Relaxed structures from a DFT study of a vacancy of O next to a vacancy of Sc in Sc2O3 (Ia-3)

They can include metastable forms and reference structures, such as a clean host or a free molecule. Learned potentials proposed many of the starting structures, and made any amorphous part.

A periodic cell (O95Sc63, charge -1), relaxed in HSE06:
158
Lattice="0 9.8249 9.8249 -9.8249 -9.8249 0 0 -9.8249 9.8249" pbc="T T T"
O -1.521 -1.155 1.078
O -3.858 -3.388 1.175
O -6.073 -5.969 1.508
Sc -4.58 -4.863 2.444
Sc -7.36 -7.363 2.456
Sc -2.453 -2.451 2.459
Sc -0.351 0.004 2.456
O -8.647 -8.75 3.379
O -6.081 -3.846 3.406
O -3.748 -1.071 3.407
O -5.963 -8.301 3.732
O -1.06 -1.515 3.743
O -3.892 -6.405 3.777
O -8.304 -6.071 3.829
O -1.515 1.165 3.835
O -3.402 -3.745 3.853
Sc 0 2.455 4.55
Sc -4.919 -2.455 4.571
Sc -7.376 -9.47 4.931
Sc -7.379 -4.562 4.933
Sc -2.452 -0.352 4.92
Sc -2.469 -5.243 4.955
Sc -9.81 -12.257 5.275
Sc -4.961 -7.37 5.307
O -8.301 -10.987 5.988
O -3.357 -8.649 5.953
O -6.426 -6.075 5.972
O -1.514 -3.756 5.988
O -3.423 1.144 5.963
O -8.781 -8.309 6.055
O -1.075 -6.434 6.077
O -5.991 -3.397 6.089
O -3.849 -1.534 6.079
O -1.073 3.362 6.057
O -8.662 -13.666 6.438
O -6.058 -8.767 6.396
O -3.753 -5.985 6.446
O -8.671 -3.829 6.407
O -1.172 -1.094 6.418
Sc -2.456 -2.471 7.348
Sc -4.596 -0.01 7.332
Sc -7.37 -12.273 7.37
Sc -9.478 -9.761 7.448
Sc -4.565 -9.823 7.366
Sc -7.461 -7.356 7.423
Sc -2.458 -7.366 7.379
Sc -5.305 -4.937 7.397
Sc -0.347 -4.911 7.373
Sc -7.391 -2.486 7.384
Sc -2.398 2.43 7.418
Sc -0.372 4.825 7.439
O -8.571 -5.851 8.213
O -8.66 -15.805 8.306
O -6.047 -10.923 8.295
O -1.162 -8.751 8.31
O -3.756 -3.867 8.311
O -6.093 -1.085 8.305
O -1.28 0.924 8.35
O -8.107 -8.809 8.606
O -3.842 -8.309 8.649
O -3.912 1.473 8.643
O -1.758 3.868 8.612
O -8.752 -11.383 8.676
O -5.986 -6.448 8.676
O -1.078 -3.389 8.664
O -8.76 -1.505 8.667
O -3.436 -1.222 8.747
O -1.066 6.461 8.676
O -6.433 -13.578 8.756
O -3.384 -10.98 8.751
O -1.51 -6.073 8.758
O -6.445 -3.758 8.772
Sc -9.822 -17.195 9.475
Sc -4.909 -12.277 9.464
Sc -4.961 -2.501 9.467
Sc -2.55 0.251 9.698
Sc -7.365 -15.089 9.816
Sc -7.35 -10.171 9.798
Sc -2.46 -9.469 9.825
Sc -7.486 -5.337 9.826
Sc -2.463 -4.556 9.818
Sc -7.364 -0.352 9.822
Sc -2.447 5.271 9.804
Sc -9.804 -12.271 10.173
Sc -4.935 -7.367 10.182
Sc -4.897 2.467 10.161
Sc -0.004 7.367 10.189
O -8.312 -13.577 10.887
O -6.425 -8.668 10.915
O -3.388 -6.072 10.889
O -8.32 -3.731 10.895
O -1.456 -1.01 10.94
O -6.383 1.171 10.887
O -3.392 3.753 10.939
O -8.751 -16.254 10.988
O -5.96 -11.351 11.001
O -1.066 -8.302 10.988
O -3.842 -3.385 10.99
O -5.972 -1.509 10.991
O -8.735 -6.39 11.119
O -3.743 -8.757 11.341
O -1.171 -3.794 11.339
O -8.651 -1.056 11.343
O -3.641 1.096 11.323
O -8.632 -10.927 11.364
O -6.059 -6.004 11.361
O -1.173 5.993 11.357
Sc -9.473 -14.73 12.284
Sc -7.339 -12.298 12.275
Sc -5.267 -9.818 12.29
Sc -7.396 -7.353 12.26
Sc -2.458 -7.366 12.278
Sc -9.48 -4.933 12.27
Sc -4.567 -4.931 12.278
Sc -7.377 -2.464 12.279
Sc -2.488 -2.468 12.28
Sc -5.254 0.002 12.28
Sc -0.262 -0.194 12.439
Sc -2.611 2.55 12.406
O -8.664 -8.783 13.241
O -1.167 -5.97 13.206
O -6.077 -3.845 13.22
O -3.739 -1.061 13.211
O -1.216 3.832 13.238
O -1.502 1.141 13.486
O -8.759 -13.213 13.566
O -5.98 -8.322 13.591
O -3.842 -6.43 13.564
O -8.74 -3.385 13.582
O -1.073 -1.572 13.606
O -6.434 -10.999 13.677
O -8.343 -6.088 13.738
O -3.391 -3.737 13.659
O -6.415 -1.155 13.657
Sc -4.923 -2.46 14.382
Sc -0.001 2.458 14.374
Sc -7.359 -9.472 14.747
Sc -7.378 -4.559 14.743
Sc -2.475 -0.357 14.746
Sc -2.455 -5.276 14.761
Sc -9.819 -12.329 15.14
Sc -4.902 -7.37 15.092
O -8.313 -10.989 15.815
O -6.435 -6.077 15.815
O -1.531 -3.759 15.821
O -8.771 -8.307 15.905
O -5.977 -3.393 15.898
O -3.836 -1.503 15.885
O -3.762 -5.989 16.23
O -1.167 -1.059 16.245
O -6.097 -8.756 16.264
Sc -9.469 -9.828 17.197
Sc -7.372 -7.36 17.188
Sc -5.251 -4.914 17.185
Sc -2.448 -2.466 17.201
O -3.767 -3.806 18.123
O -5.978 -6.427 18.484
O -8.302 -8.653 18.588

A periodic cell (O95Sc63, charge -2, net moment 1 μB), relaxed in HSE06:
158
Lattice="0 9.8249 9.8249 -9.8249 -9.8249 0 0 -9.8249 9.8249" pbc="T T T"
O -1.507 -1.116 1.102
O -3.852 -3.392 1.166
O -6.08 -5.97 1.503
Sc -7.374 -7.368 2.454
Sc -4.562 -4.908 2.458
Sc -2.47 -2.443 2.465
Sc -0.327 -0.034 2.56
O -8.606 -8.757 3.366
O -6.071 -3.843 3.397
O -3.748 -1.075 3.409
O -5.96 -8.302 3.741
O -3.844 -6.425 3.748
O -8.233 -6.075 3.815
O -3.4 -3.752 3.846
O -1.078 -1.602 3.752
O -1.334 1.044 3.962
Sc -0.059 2.481 4.532
Sc -4.914 -2.447 4.569
Sc -7.367 -9.456 4.901
Sc -2.457 -5.268 4.915
Sc -7.365 -4.563 4.907
Sc -2.436 -0.325 4.9
Sc -9.821 -12.295 5.273
Sc -4.908 -7.365 5.268
O -8.302 -10.99 5.967
O -3.382 -8.656 5.966
O -6.417 -6.076 5.987
O -1.515 -3.757 5.98
O -3.402 1.162 5.985
O -8.738 -8.302 6.069
O -1.068 -6.432 6.077
O -5.986 -3.398 6.089
O -3.852 -1.522 6.09
O -1.08 3.368 6.128
O -8.649 -13.673 6.428
O -6.07 -8.754 6.418
O -3.74 -5.982 6.436
O -8.665 -3.854 6.435
O -1.157 -1.082 6.432
Sc -9.471 -9.812 7.347
Sc -4.563 -9.822 7.345
Sc -7.365 -12.276 7.357
Sc -7.375 -7.366 7.366
Sc -2.455 -7.368 7.386
Sc -5.268 -4.924 7.394
Sc -0.355 -4.903 7.366
Sc -7.371 -2.466 7.377
Sc -2.457 -2.45 7.366
Sc -4.564 0.001 7.361
Sc -2.466 2.457 7.365
Sc -0.373 4.898 7.363
O -8.648 -15.807 8.3
O -6.077 -10.892 8.299
O -8.669 -5.987 8.309
O -3.751 -3.824 8.286
O -6.086 -1.072 8.311
O -1.166 1.059 8.317
O -1.152 -8.742 8.386
O -8.752 -11.34 8.646
O -3.851 -8.306 8.592
O -1.055 -3.388 8.637
O -3.404 -11.007 8.738
O -8.314 -8.662 8.745
O -6.002 -6.443 8.659
O -8.761 -1.515 8.673
O -3.853 1.506 8.669
O -1.078 6.438 8.671
O -6.435 -13.571 8.751
O -1.486 -6.08 8.751
O -6.431 -3.754 8.769
O -3.392 -1.158 8.751
O -1.521 3.749 8.781
Sc -9.776 -17.166 9.425
Sc -4.926 -12.28 9.47
Sc -4.902 -2.452 9.47
Sc -0.003 2.455 9.469
Sc -7.369 -15.081 9.829
Sc -7.374 -10.177 9.829
Sc -2.535 -9.525 9.817
Sc -7.366 -5.288 9.837
Sc -2.483 -4.569 9.836
Sc -7.377 -0.352 9.841
Sc -2.454 0.353 9.822
Sc -2.457 5.273 9.827
Sc -4.865 -7.386 10.196
Sc 0 -2.463 10.169
Sc -4.912 2.457 10.175
Sc -0.003 7.382 10.197
O -3.578 -5.963 10.696
O -8.298 -13.568 10.884
O -6.498 -8.671 10.916
O -8.317 -3.752 10.893
O -1.501 -1.152 10.884
O -6.416 1.168 10.881
O -3.398 3.753 10.899
O -8.791 -16.276 10.982
O -5.998 -11.359 10.982
O -8.782 -6.43 10.995
O -3.816 -3.317 10.977
O -5.984 -1.507 10.986
O -1.072 1.523 10.994
O -3.839 -8.93 11.157
O -8.664 -10.897 11.341
O -1.159 -3.83 11.325
O -3.743 1.077 11.343
O -1.172 5.994 11.346
O -6.131 -5.997 11.365
O -8.65 -1.093 11.362
Sc -9.497 -14.744 12.315
Sc -7.37 -12.282 12.283
Sc -5.248 -9.81 12.255
Sc -7.365 -7.379 12.283
Sc -4.533 -4.972 12.251
Sc -9.472 -4.911 12.282
Sc -7.351 -2.468 12.279
Sc -2.451 -2.46 12.27
Sc -5.262 0.003 12.28
Sc -0.352 -0.001 12.28
Sc -2.456 2.458 12.279
O -8.672 -8.765 13.237
O -6.07 -3.83 13.205
O -3.739 -1.043 13.215
O -1.171 3.848 13.22
O -1.051 -5.807 13.4
O -8.741 -13.204 13.583
O -5.993 -8.327 13.574
O -8.741 -3.402 13.575
O -1.054 -1.503 13.579
O -6.438 -11.007 13.681
O -4.025 -6.243 13.685
O -8.321 -6.078 13.678
O -3.365 -3.692 13.652
O -6.421 -1.159 13.662
O -1.522 1.172 13.664
Sc -9.824 -7.37 14.386
Sc -4.896 -2.466 14.358
Sc -7.365 -9.483 14.735
Sc -2.483 -5.287 14.677
Sc -7.342 -4.562 14.72
Sc -2.453 -0.354 14.73
Sc -4.895 -7.343 15.062
Sc -0.008 -2.474 15.096
O -8.317 -10.998 15.824
O -6.445 -6.076 15.818
O -1.527 -3.745 15.825
O -8.768 -8.313 15.909
O -5.969 -3.395 15.895
O -3.84 -1.516 15.891
O -6.093 -8.772 16.259
O -3.756 -6.004 16.329
O -1.17 -1.059 16.269
Sc -9.473 -9.829 17.206
Sc -7.347 -7.379 17.177
Sc -5.264 -4.924 17.19
Sc -2.46 -2.474 17.179
O -3.754 -3.841 18.142
O -5.985 -6.43 18.488
O -8.289 -8.656 18.564

A periodic cell (O95Sc63, charge -3), relaxed in HSE06:
158
Lattice="0 9.8249 9.8249 -9.8249 -9.8249 0 0 -9.8249 9.8249" pbc="T T T"
O -1.538 -1.18 1.094
O -3.859 -3.406 1.166
O -6.076 -5.973 1.5
Sc -7.398 -7.371 2.436
Sc -4.566 -4.911 2.457
Sc -2.46 -2.443 2.473
Sc -0.321 0.037 2.487
O -8.6 -8.755 3.379
O -6.076 -3.844 3.396
O -3.756 -1.078 3.411
O -5.959 -8.303 3.74
O -3.842 -6.432 3.747
O -8.234 -6.072 3.814
O -1.105 -1.62 3.765
O -3.414 -3.762 3.854
O -1.328 1.044 3.983
Sc -0.063 2.48 4.53
Sc -4.914 -2.449 4.569
Sc -7.368 -9.452 4.9
Sc -2.458 -5.266 4.919
Sc -7.368 -4.563 4.906
Sc -2.424 -0.332 4.889
Sc -4.909 -7.369 5.268
Sc -0.005 -2.464 5.265
O -8.301 -10.985 5.97
O -3.383 -8.656 5.964
O -6.42 -6.076 5.988
O -1.516 -3.758 5.985
O -3.405 1.16 5.987
O -8.738 -8.296 6.074
O -1.062 -6.424 6.073
O -5.99 -3.399 6.091
O -3.855 -1.526 6.093
O -1.083 3.366 6.131
O -8.647 -13.666 6.428
O -6.067 -8.751 6.425
O -3.744 -5.975 6.429
O -8.668 -3.856 6.435
O -1.156 -1.083 6.441
Sc -9.469 -9.812 7.344
Sc -7.362 -12.273 7.358
Sc -4.542 -9.814 7.367
Sc -7.371 -7.368 7.367
Sc -2.442 -7.367 7.392
Sc -5.268 -4.924 7.394
Sc -0.343 -4.918 7.382
Sc -7.375 -2.462 7.382
Sc -2.456 -2.455 7.366
Sc -4.571 -0.001 7.359
Sc -2.469 2.452 7.362
Sc -0.377 4.897 7.364
O -8.631 -15.794 8.291
O -6.071 -10.883 8.302
O -1.152 -8.738 8.305
O -8.671 -5.988 8.311
O -3.754 -3.825 8.29
O -6.095 -1.071 8.313
O -1.166 1.057 8.318
O -8.75 -11.338 8.647
O -3.839 -8.289 8.601
O -1.054 -3.387 8.641
O -6.427 -13.56 8.748
O -3.388 -11.001 8.733
O -8.315 -8.662 8.747
O -6.003 -6.442 8.661
O -8.772 -1.521 8.673
O -3.855 1.504 8.67
O -1.077 6.428 8.672
O -1.487 -6.084 8.761
O -6.434 -3.755 8.771
O -3.396 -1.158 8.754
O -1.524 3.743 8.781
Sc -9.806 -17.242 9.497
Sc -4.907 -12.267 9.469
Sc -4.911 -2.447 9.472
Sc -0.005 2.454 9.468
Sc -7.378 -15.078 9.82
Sc -7.371 -10.177 9.829
Sc -7.366 -5.291 9.839
Sc -2.48 -4.574 9.835
Sc -2.459 0.354 9.821
Sc -2.46 5.27 9.83
Sc -2.462 -9.485 9.868
Sc -7.418 -0.342 9.854
Sc -4.854 -7.392 10.198
Sc 0 -2.461 10.168
Sc -4.918 2.458 10.176
Sc -0.016 7.377 10.205
O -3.588 -5.952 10.701
O -8.297 -13.549 10.88
O -6.501 -8.67 10.914
O -8.316 -3.764 10.897
O -1.504 -1.15 10.883
O -6.417 1.167 10.879
O -3.396 3.745 10.899
O -8.766 -16.226 10.974
O -5.996 -11.356 10.982
O -8.782 -6.438 10.995
O -3.82 -3.31 10.98
O -5.994 -1.506 10.987
O -1.074 1.522 10.993
O -3.846 -8.927 11.165
O -8.665 -10.89 11.34
O -1.16 -3.826 11.326
O -3.745 1.074 11.343
O -1.172 5.969 11.348
O -6.134 -5.995 11.369
O -8.659 -1.121 11.376
Sc -9.494 -14.742 12.309
Sc -7.369 -12.279 12.281
Sc -5.244 -9.81 12.253
Sc -7.363 -7.381 12.284
Sc -4.536 -4.968 12.254
Sc -9.471 -4.916 12.283
Sc -7.359 -2.469 12.281
Sc -2.453 -2.458 12.268
Sc -5.269 0.005 12.28
Sc -0.353 0 12.28
Sc -2.459 2.457 12.281
O -8.673 -8.766 13.232
O -6.071 -3.83 13.211
O -3.741 -1.041 13.215
O -1.171 3.843 13.22
O -1.047 -5.788 13.412
O -8.739 -13.2 13.582
O -5.993 -8.325 13.574
O -8.744 -3.41 13.576
O -1.055 -1.504 13.574
O -6.441 -11.007 13.681
O -4.027 -6.239 13.69
O -8.32 -6.081 13.68
O -3.366 -3.689 13.654
O -6.421 -1.16 13.664
O -1.521 1.17 13.664
Sc -4.896 -2.461 14.36
Sc 0 2.455 14.385
Sc -7.362 -9.481 14.736
Sc -2.483 -5.284 14.681
Sc -7.345 -4.559 14.725
Sc -2.455 -0.354 14.734
Sc -4.897 -7.343 15.067
Sc -0.01 -2.477 15.095
O -8.314 -11 15.819
O -6.44 -6.07 15.815
O -1.528 -3.747 15.827
O -8.764 -8.311 15.895
O -5.968 -3.39 15.895
O -3.838 -1.514 15.891
O -6.094 -8.769 16.256
O -3.756 -6.004 16.333
O -1.165 -1.069 16.255
Sc -9.473 -9.82 17.198
Sc -7.365 -7.365 17.183
Sc -5.264 -4.919 17.194
Sc -2.457 -2.462 17.191
O -3.751 -3.839 18.14
O -8.278 -8.66 18.538
O -5.979 -6.427 18.486

A periodic cell (O95Sc63, charge -1), relaxed in DD-r2SCAN (23.5% exact exchange):
158
Lattice="0 9.7988 9.7988 -9.7988 -9.7988 0 0 -9.7988 9.7988" pbc="T T T"
O -1.517 -1.152 1.073
O -3.848 -3.378 1.171
O -6.058 -5.952 1.503
Sc -7.341 -7.343 2.447
Sc -4.57 -4.851 2.437
Sc -0.348 0.004 2.448
Sc -2.447 -2.444 2.452
O -8.623 -8.728 3.367
O -6.066 -3.837 3.397
O -3.738 -1.067 3.397
O -5.946 -8.278 3.72
O -1.056 -1.512 3.732
O -3.881 -6.387 3.764
O -8.282 -6.055 3.818
O -3.393 -3.734 3.843
O -1.512 1.162 3.824
Sc 0 2.449 4.537
Sc -4.907 -2.449 4.561
Sc -7.356 -9.446 4.915
Sc -2.463 -5.226 4.94
Sc -7.361 -4.552 4.919
Sc -2.444 -0.349 4.906
Sc -9.784 -12.225 5.258
Sc -4.946 -7.35 5.288
O -3.348 -8.624 5.935
O -3.413 1.141 5.947
O -8.278 -10.958 5.97
O -8.758 -8.287 6.035
O -6.409 -6.059 5.953
O -1.51 -3.744 5.971
O -1.071 3.354 6.038
O -1.071 -6.417 6.061
O -5.976 -3.387 6.073
O -3.839 -1.53 6.062
O -8.638 -13.63 6.42
O -6.043 -8.743 6.379
O -3.743 -5.967 6.428
O -8.65 -3.82 6.39
O -1.168 -1.089 6.402
Sc -7.349 -12.24 7.349
Sc -4.555 -9.796 7.344
Sc -2.45 -2.464 7.328
Sc -4.585 -0.011 7.313
Sc -9.455 -9.736 7.425
Sc -7.439 -7.337 7.399
Sc -2.452 -7.346 7.358
Sc -5.289 -4.924 7.377
Sc -0.344 -4.898 7.352
Sc -7.373 -2.481 7.365
Sc -2.392 2.423 7.395
Sc -0.369 4.814 7.416
O -8.548 -5.836 8.187
O -8.637 -15.763 8.283
O -6.031 -10.893 8.272
O -1.159 -8.728 8.286
O -3.746 -3.858 8.286
O -6.078 -1.083 8.281
O -1.276 0.922 8.326
O -8.086 -8.783 8.583
O -3.832 -8.286 8.625
O -1.075 -3.38 8.64
O -8.738 -1.502 8.644
O -3.902 1.469 8.619
O -1.752 3.856 8.589
O -6.416 -13.541 8.732
O -8.729 -11.353 8.65
O -3.375 -10.951 8.727
O -5.969 -6.432 8.651
O -1.507 -6.057 8.734
O -6.43 -3.751 8.749
O -3.427 -1.219 8.724
O -1.063 6.445 8.65
Sc -4.895 -12.244 9.439
Sc -4.948 -2.495 9.442
Sc -9.796 -17.149 9.45
Sc -2.542 0.251 9.674
Sc -7.346 -15.046 9.789
Sc -7.33 -10.142 9.771
Sc -2.453 -9.446 9.798
Sc -7.467 -5.324 9.799
Sc -2.457 -4.546 9.791
Sc -7.344 -0.349 9.795
Sc -2.441 5.256 9.778
Sc -9.779 -12.239 10.141
Sc -4.884 2.462 10.13
Sc -4.922 -7.349 10.151
Sc -0.004 7.347 10.159
O -8.29 -13.54 10.856
O -6.407 -8.646 10.885
O -3.38 -6.057 10.858
O -8.297 -3.723 10.865
O -1.454 -1.01 10.909
O -6.366 1.168 10.855
O -3.384 3.745 10.907
O -8.729 -16.21 10.957
O -5.943 -11.322 10.971
O -1.063 -8.279 10.958
O -3.833 -3.377 10.959
O -5.955 -1.505 10.961
O -8.719 -6.379 11.087
O -8.608 -10.897 11.332
O -3.733 -8.735 11.311
O -6.047 -5.987 11.329
O -1.168 -3.785 11.307
O -8.627 -1.054 11.312
O -3.631 1.093 11.293
O -1.171 5.976 11.327
Sc -9.451 -14.691 12.249
Sc -7.32 -12.266 12.241
Sc -7.377 -7.335 12.227
Sc -2.452 -7.347 12.245
Sc -9.457 -4.92 12.237
Sc -4.558 -4.917 12.244
Sc -7.357 -2.458 12.245
Sc -2.48 -2.459 12.245
Sc -5.238 0.004 12.245
Sc -5.251 -9.792 12.256
Sc -0.258 -0.189 12.401
Sc -2.599 2.544 12.367
O -8.639 -8.761 13.207
O -1.165 -5.954 13.167
O -6.061 -3.835 13.184
O -3.728 -1.057 13.174
O -1.212 3.825 13.203
O -8.737 -13.177 13.527
O -3.834 -6.413 13.526
O -8.718 -3.377 13.545
O -1.499 1.139 13.451
O -6.418 -10.97 13.64
O -5.965 -8.299 13.554
O -3.382 -3.727 13.622
O -1.07 -1.567 13.567
O -6.398 -1.152 13.62
O -8.319 -6.073 13.7
Sc -4.908 -2.453 14.344
Sc -0.001 2.452 14.338
Sc -7.339 -9.45 14.709
Sc -2.449 -5.26 14.719
Sc -7.358 -4.549 14.703
Sc -2.466 -0.353 14.703
Sc -4.889 -7.35 15.05
Sc -9.794 -12.295 15.095
O -8.29 -10.961 15.772
O -6.418 -6.061 15.771
O -1.529 -3.748 15.776
O -3.826 -1.498 15.841
O -8.748 -8.285 15.863
O -5.96 -3.384 15.854
O -6.081 -8.734 16.221
O -3.751 -5.974 16.188
O -1.165 -1.054 16.2
Sc -7.352 -7.34 17.142
Sc -5.234 -4.901 17.138
Sc -9.446 -9.801 17.151
Sc -2.442 -2.458 17.153
O -3.756 -3.797 18.073
O -5.962 -6.41 18.433
O -8.279 -8.63 18.538

A periodic cell (O95Sc63, charge -3), relaxed in DD-r2SCAN (23.5% exact exchange):
158
Lattice="0 9.7988 9.7988 -9.7988 -9.7988 0 0 -9.7988 9.7988" pbc="T T T"
O -1.534 -1.177 1.09
O -3.849 -3.395 1.163
O -6.058 -5.956 1.498
Sc -7.374 -7.349 2.431
Sc -4.555 -4.897 2.451
Sc -2.455 -2.436 2.465
Sc -0.324 0.042 2.475
O -8.576 -8.729 3.368
O -6.059 -3.833 3.387
O -3.747 -1.076 3.402
O -5.942 -8.279 3.729
O -3.832 -6.415 3.736
O -8.211 -6.055 3.805
O -3.403 -3.75 3.844
O -1.101 -1.611 3.752
O -1.327 1.045 3.974
Sc -0.06 2.475 4.518
Sc -4.9 -2.442 4.56
Sc -7.349 -9.428 4.886
Sc -2.45 -5.249 4.906
Sc -7.348 -4.552 4.894
Sc -2.419 -0.328 4.876
Sc -0.005 -2.455 5.248
Sc -4.895 -7.348 5.253
O -3.373 -8.63 5.947
O -8.278 -10.955 5.953
O -6.403 -6.059 5.972
O -1.511 -3.746 5.968
O -3.396 1.157 5.973
O -8.715 -8.272 6.057
O -1.058 -6.406 6.057
O -5.972 -3.389 6.076
O -3.845 -1.522 6.078
O -1.078 3.357 6.115
O -8.623 -13.629 6.41
O -6.051 -8.728 6.408
O -3.733 -5.958 6.412
O -8.644 -3.847 6.418
O -1.154 -1.078 6.424
Sc -7.342 -12.24 7.338
Sc -9.446 -9.785 7.324
Sc -4.531 -9.787 7.348
Sc -7.351 -7.348 7.347
Sc -2.449 -2.447 7.346
Sc -4.56 0 7.341
Sc -2.461 2.445 7.343
Sc -0.374 4.884 7.345
Sc -2.437 -7.345 7.371
Sc -5.25 -4.911 7.375
Sc -0.338 -4.904 7.361
Sc -7.356 -2.456 7.363
O -8.608 -15.75 8.269
O -6.055 -10.852 8.28
O -1.151 -8.714 8.279
O -8.647 -5.97 8.289
O -3.742 -3.814 8.268
O -6.078 -1.067 8.291
O -1.163 1.054 8.296
O -8.727 -11.307 8.623
O -3.83 -8.266 8.579
O -5.986 -6.425 8.638
O -1.05 -3.377 8.617
O -8.748 -1.517 8.649
O -3.844 1.501 8.647
O -1.073 6.411 8.648
O -6.409 -13.522 8.726
O -3.378 -10.97 8.711
O -8.292 -8.638 8.724
O -1.483 -6.066 8.737
O -6.416 -3.744 8.749
O -3.386 -1.155 8.732
O -1.52 3.733 8.759
Sc -4.893 -12.232 9.446
Sc -4.897 -2.441 9.45
Sc -0.004 2.448 9.445
Sc -9.785 -17.197 9.477
Sc -7.357 -15.036 9.793
Sc -7.35 -10.146 9.802
Sc -2.452 -9.456 9.841
Sc -7.345 -5.274 9.813
Sc -2.47 -4.563 9.809
Sc -7.394 -0.34 9.826
Sc -2.452 0.351 9.796
Sc -2.453 5.254 9.803
Sc -9.797 -12.251 10.139
Sc -4.904 2.452 10.147
Sc -4.843 -7.372 10.172
Sc -0.016 7.358 10.176
O -3.575 -5.937 10.672
O -6.4 1.165 10.85
O -8.739 -16.184 10.946
O -8.273 -13.512 10.85
O -6.484 -8.645 10.885
O -8.293 -3.752 10.867
O -1.499 -1.146 10.854
O -3.386 3.736 10.869
O -5.979 -11.325 10.954
O -8.759 -6.42 10.967
O -3.81 -3.302 10.952
O -5.976 -1.502 10.959
O -1.07 1.519 10.964
O -3.836 -8.903 11.138
O -8.641 -10.86 11.31
O -6.117 -5.977 11.34
O -1.155 -3.814 11.295
O -8.635 -1.114 11.345
O -3.734 1.071 11.314
O -1.17 5.952 11.318
Sc -7.348 -12.245 12.249
Sc -5.229 -9.784 12.224
Sc -4.523 -4.953 12.221
Sc -7.34 -2.46 12.248
Sc -2.444 -2.451 12.237
Sc -5.253 0.005 12.247
Sc -0.35 0.001 12.247
Sc -2.452 2.451 12.248
Sc -9.469 -14.702 12.274
Sc -7.344 -7.359 12.253
Sc -9.447 -4.901 12.25
O -8.649 -8.742 13.197
O -6.054 -3.819 13.175
O -3.729 -1.037 13.179
O -1.168 3.834 13.185
O -1.044 -5.77 13.374
O -8.716 -13.164 13.545
O -5.978 -8.302 13.54
O -8.721 -3.399 13.539
O -1.051 -1.5 13.538
O -6.424 -10.977 13.646
O -8.297 -6.064 13.645
O -3.356 -3.679 13.619
O -6.404 -1.156 13.629
O -1.517 1.168 13.628
O -4.016 -6.225 13.651
Sc -4.883 -2.454 14.324
Sc 0 2.449 14.349
Sc -2.477 -5.27 14.644
Sc -7.344 -9.458 14.698
Sc -7.324 -4.549 14.685
Sc -2.447 -0.351 14.695
Sc -4.885 -7.325 15.027
Sc -0.01 -2.471 15.053
O -8.291 -10.972 15.777
O -6.423 -6.054 15.773
O -1.524 -3.737 15.784
O -3.828 -1.509 15.849
O -8.741 -8.288 15.854
O -5.95 -3.38 15.853
O -6.078 -8.746 16.215
O -1.162 -1.065 16.212
O -3.745 -5.987 16.289
Sc -7.346 -7.345 17.139
Sc -5.247 -4.905 17.148
Sc -2.45 -2.454 17.145
Sc -9.45 -9.794 17.153
O -3.74 -3.829 18.092
O -5.961 -6.41 18.437
O -8.257 -8.637 18.492
